Relaxed surfaces of Ag8GeCd15Ga8S32 (P1)

Miller indices refer to the conventional cell with roughly a = 12.6 Å, b = 12.6 Å, c = 12.6 Å, alpha = 116.5°, beta = 99.0°, gamma = 113.3°. A slab's termination, or an adsorbate's site, needn't be the most stable one. Unless it was free, the lattice is the bulk crystal's, which may come from another functional.

A (100) slab (8 Ag, 15 Cd, 8 Ga, 1 Ge and 32 S atoms), relaxed in r2SCAN with the first 24 atoms held:
64
Lattice="12.498 0 0 -5.5915 11.3365 0 0 0 24.0768" pbc="T T F"
S 11.609 1.503 10.227
S 2.621 7.018 10.182
Cd 0.38 3.724 10.367
Ge 3.616 9.449 10.386
S 6.027 1.049 11.027
S -3.126 6.804 11.026
Cd 7.184 3.313 11.148
Cd -1.853 9.018 11.118
S 5.58 5.256 11.425
S -3.529 10.908 11.423
Ag 6.897 7.453 11.549
Ag 3.582 1.641 11.618
Ag 1.488 6.997 12.48
Ag 10.524 1.395 12.55
S 0.234 4.743 12.688
S 3.778 10.481 12.824
Cd -2.218 5.373 12.939
S -0.167 8.905 13.039
Cd 1.308 10.989 13
S 8.852 3.265 13.076
Cd 4.61 4.991 13.758
Cd -4.443 10.638 13.778
S 3.206 2.861 13.865
S 6.658 8.515 13.896
S 5.441 1.259 7.245
S 8.88 7.002 7.322
S 4.841 5.645 7.684
S -4.3 11.293 7.707
Ag 6.119 3.545 7.76
Ag -2.882 9.279 7.878
Cd 3.176 1.466 8.152
Cd 6.622 7.234 8.25
S 2.845 10.861 8.312
S -0.686 5.114 8.509
Ga 6.308 0.054 8.926
Cd 9.555 1.612 8.877
S -0.555 9.425 8.95
S 8.405 3.783 8.951
Ga -2.819 5.729 8.988
Cd 0.498 7.199 8.96
Ga 4.008 5.25 9.722
S 2.793 3.318 9.808
S 5.992 9.152 9.82
Ga -5.138 11.04 9.766
S 3.307 7.079 14.314
S -0.136 1.388 14.355
Ga 1.014 3.361 14.381
Ga 4.488 9.041 14.469
Cd 4.209 1.008 15.137
Ga 7.8 3.044 15.134
S -2.351 6.665 15.143
Ga -1.219 8.704 15.106
S 6.668 1.006 15.16
Cd 7.688 6.666 15.159
S 6.32 4.697 15.621
S -2.705 10.35 15.604
Cd 10.469 0.935 15.968
Cd 1.451 6.645 15.954
Ag -1.489 4.501 16.302
Ag 1.991 10.218 16.322
S 0.963 4.289 16.418
S 4.437 9.918 16.531
S 9.256 2.886 16.833
S 0.229 8.581 16.816

A (11-1) slab (16 Ag, 30 Cd, 16 Ga, 2 Ge and 64 S atoms), relaxed in r2SCAN with the first 64 atoms held:
128
Lattice="13.2747 0 0 0.2101 16.2869 0 0 0 26.0803" pbc="T T F"
S 0.707 4.134 10.471
S 7.392 4.1 10.503
S 0.874 12.242 10.496
S 7.566 12.218 10.474
Ag 9.953 4.195 10.586
Ag 3.417 12.211 10.625
Ag 10.126 12.281 10.662
S 1.016 0.017 10.845
Ga 3.305 0.004 10.796
S 7.638 0.077 10.797
Ga 9.918 0.089 10.786
Ag 3.265 4.093 10.763
S 1.109 8.197 10.845
Ga 3.389 8.187 10.815
S 7.752 8.195 10.814
Ga 10.04 8.232 10.878
S 4.3 14.354 11.711
S 10.687 1.995 11.786
Cd 6.567 2.114 11.844
Cd 13.239 2.104 11.813
Cd 6.661 6.144 11.823
Cd 13.276 6.155 11.841
S 4.111 6.283 11.844
Cd 6.687 10.254 11.816
Cd 13.302 10.257 11.841
Cd 6.836 14.269 11.761
Cd 13.374 14.26 11.826
S 10.838 14.471 11.833
S 4.031 1.891 11.877
S 10.736 6.299 11.873
S 4.149 10.078 11.851
S 10.761 10.128 11.925
Cd 9.938 2.089 14.228
S 0.746 2.219 14.247
S 7.534 14.22 14.222
Ge 3.388 14.541 14.155
Cd 3.293 2.061 14.332
S 7.394 2.271 14.251
S 0.786 6.023 14.264
S 7.407 6.055 14.269
Cd 9.953 6.205 14.299
Cd 3.33 6.258 14.276
Cd 3.334 10.323 14.265
Cd 9.91 10.266 14.318
S 0.793 10.371 14.279
S 7.368 10.427 14.276
S 0.795 14.093 14.272
Cd 10.091 14.366 14.281
S 4.375 12.498 15.154
S 11.013 4.126 15.259
Ga 13.294 4.125 15.281
S 4.357 4.168 15.263
Ga 6.637 4.16 15.289
Ga 13.286 12.244 15.325
Ga 6.695 12.376 15.259
Ag 13.252 0.029 15.392
Ag 6.667 0.108 15.417
Ag 13.291 8.192 15.411
S 11.008 12.279 15.36
Ag 6.678 8.221 15.46
S 10.674 0.088 15.615
S 10.74 8.24 15.59
S 4.119 8.289 15.586
S 4.144 0.145 15.745
Ge 9.935 6.287 7.065
S 7.418 10.417 7.137
S 0.585 2.303 7.213
S 7.298 2.282 7.16
S 0.67 6.076 7.186
S 0.733 10.388 7.203
S 0.777 14.171 7.211
S 7.401 14.179 7.203
S 7.638 6.027 7.38
Cd 3.027 10.274 7.944
Cd 9.7 10.256 7.947
Cd 3.082 14.298 7.933
Cd 9.7 14.325 7.924
Cd 2.89 2.234 7.971
Cd 9.588 2.25 7.955
Cd 2.953 6.169 7.956
Ga 13.255 4.215 8.245
S 10.9 4.37 8.237
S 4.481 12.269 8.23
Ga 6.742 4.134 8.301
S 4.406 4.189 8.319
Ga 6.803 12.275 8.261
S 11.1 12.293 8.262
Ga 13.42 12.283 8.274
Ag 0.058 0.095 8.398
Ag 6.661 0.118 8.353
Ag 13.314 8.246 8.416
Ag 6.857 8.266 8.352
S 4.058 0.109 8.642
S 10.716 0.114 8.645
S 10.747 8.114 8.706
S 4.229 8.201 8.685
S 0.81 4.134 17.421
S 7.422 4.145 17.43
S 0.857 12.279 17.445
S 7.468 12.329 17.4
Ag 3.467 12.412 17.63
Ag 3.422 4.16 17.725
Ag 10.029 4.157 17.696
S 0.976 0.1 17.799
Ga 9.917 0.101 17.837
S 1.038 8.24 17.811
S 7.69 8.238 17.847
Ga 10.011 8.23 17.813
Ga 3.357 8.272 17.797
Ag 10.071 12.322 17.818
Ga 3.298 0.137 17.919
S 7.6 0.109 17.854
Cd 6.248 6.236 18.145
Cd 12.904 6.223 18.133
Cd 6.266 10.25 18.123
Cd 6.148 2.111 18.171
Cd 12.828 2.1 18.173
Cd 12.898 10.24 18.212
Cd 6.349 14.425 18.199
Cd 13.015 14.401 18.168
S 3.961 10.185 18.83
S 10.54 1.976 18.924
S 10.611 6.338 18.883
S 3.955 6.387 18.882
S 10.602 10.097 18.939
S 10.725 14.508 18.932
S 3.888 2.012 19.032
S 4.063 14.504 18.97

A (1-11) slab (16 Ag, 30 Cd, 16 Ga, 2 Ge and 64 S atoms), relaxed in r2SCAN with the first 64 atoms held:
128
Lattice="13.2747 0 0 0.0596 13.9112 0 0 0 28.92" pbc="T T F"
Ga 0.07 1.117 11.272
S 11.068 1.081 11.307
Ag 3.476 5.817 11.271
Ag 10.186 5.78 11.341
S 0.933 5.946 11.303
S 7.625 5.968 11.279
Ga 0.195 8.108 11.331
S 4.57 8.139 11.298
Ga 6.851 8.117 11.297
S 11.189 8.134 11.339
Ag 10.097 12.634 11.296
S 0.949 12.894 11.304
S 7.539 12.926 11.339
Ga 6.755 1.182 11.404
Ag 3.51 12.811 11.399
S 4.434 1.286 11.527
S 0.855 2.158 13.128
S 0.964 9.115 13.234
S 7.618 9.121 13.202
S 7.594 2.206 13.255
Cd 0.159 4.601 13.311
Cd 6.896 4.667 13.321
Cd 6.833 11.543 13.35
Cd 0.218 11.561 13.339
Cd 10.15 2.146 13.401
S 4.359 4.716 13.407
Cd 3.51 9.084 13.383
Cd 10.162 9.107 13.436
S 10.898 4.593 13.522
S 4.293 11.51 13.493
S 10.943 11.538 13.478
Ge 3.448 2.271 13.577
Ag 0.247 1.022 15.343
Ga 3.574 5.618 15.35
S 10.944 0.799 15.4
Ag 6.936 0.996 15.421
S 1.286 5.569 15.362
S 7.908 5.617 15.422
Ga 10.188 5.627 15.434
S 4.298 7.779 15.409
Ag 0.236 7.909 15.391
Ag 6.848 7.959 15.362
Ga 3.597 12.491 15.433
S 7.941 12.525 15.399
S 1.309 12.555 15.397
Ga 10.221 12.555 15.389
S 4.414 0.668 15.457
S 10.951 7.782 15.458
S 4.301 4.524 17.229
S 10.957 4.614 17.334
S 4.319 11.431 17.322
S 10.981 11.505 17.272
Cd 3.563 2.068 17.382
Cd 10.207 2.172 17.411
Cd 0.234 4.586 17.442
Cd 3.467 9.037 17.444
Cd 0.244 11.539 17.449
S 1.016 2.152 17.541
Cd 6.837 4.555 17.452
S 7.625 9.076 17.549
Cd 10.166 9.089 17.502
Cd 6.86 11.514 17.452
S 7.664 2.147 17.593
S 0.925 9.078 17.605
S 1.226 5.448 7.072
S 7.862 5.437 7.072
S 1.262 12.397 7.073
S 7.86 12.408 7.08
S 10.76 0.881 7.161
S 4.199 7.837 7.161
S 10.84 7.802 7.167
S 4.143 0.916 7.265
Ag 13.148 0.488 7.705
Ag 6.589 7.471 7.742
Ag 6.535 0.508 7.795
Ga 9.864 5.948 7.775
Ga 3.224 5.978 7.767
Ag 13.227 7.471 7.768
Ga 3.239 12.95 7.813
Ga 9.87 12.92 7.759
S 10.932 11.519 9.146
Cd 10.033 2.142 9.229
Cd 0.191 4.631 9.22
S 4.268 4.578 9.168
Cd 6.834 4.648 9.232
S 10.895 4.55 9.188
Cd 3.501 9.14 9.205
Cd 10.131 9.094 9.212
Cd 0.231 11.581 9.227
S 4.274 11.577 9.249
Cd 6.847 11.606 9.244
Cd 3.398 2.178 9.32
S 0.847 2.15 9.394
S 0.944 9.123 9.433
S 7.579 9.147 9.403
S 7.474 2.175 9.481
S 7.675 12.88 19.449
Ga 0.225 1.118 19.452
S 4.544 1.076 19.499
Ga 6.847 1.124 19.483
S 11.193 1.076 19.491
Ag 3.68 5.552 19.542
S 1.037 5.907 19.482
S 7.675 5.886 19.471
Ga 0.212 8.05 19.531
S 4.608 8.031 19.513
Ga 6.921 8.058 19.473
Ag 10.235 12.573 19.476
S 1.035 12.843 19.511
S 11.176 8.125 19.596
Ag 3.675 12.507 19.626
Ag 10.285 5.657 19.652
Cd 3.353 2.708 20.994
Cd 9.989 2.711 20.997
Cd 3.404 9.652 21.026
Cd 13.011 11.263 20.986
Cd 6.458 4.392 21.095
Cd 13.104 4.389 21.088
Cd 6.619 11.295 21.101
S 0.948 2.146 21.34
S 7.809 9.098 21.296
S 7.584 2.153 21.368
S 0.986 9.109 21.385
S 10.665 11.319 21.624
Ge 10.265 9.033 21.763
S 4.211 4.786 21.895
S 10.873 4.761 21.94
S 4.367 11.69 21.913
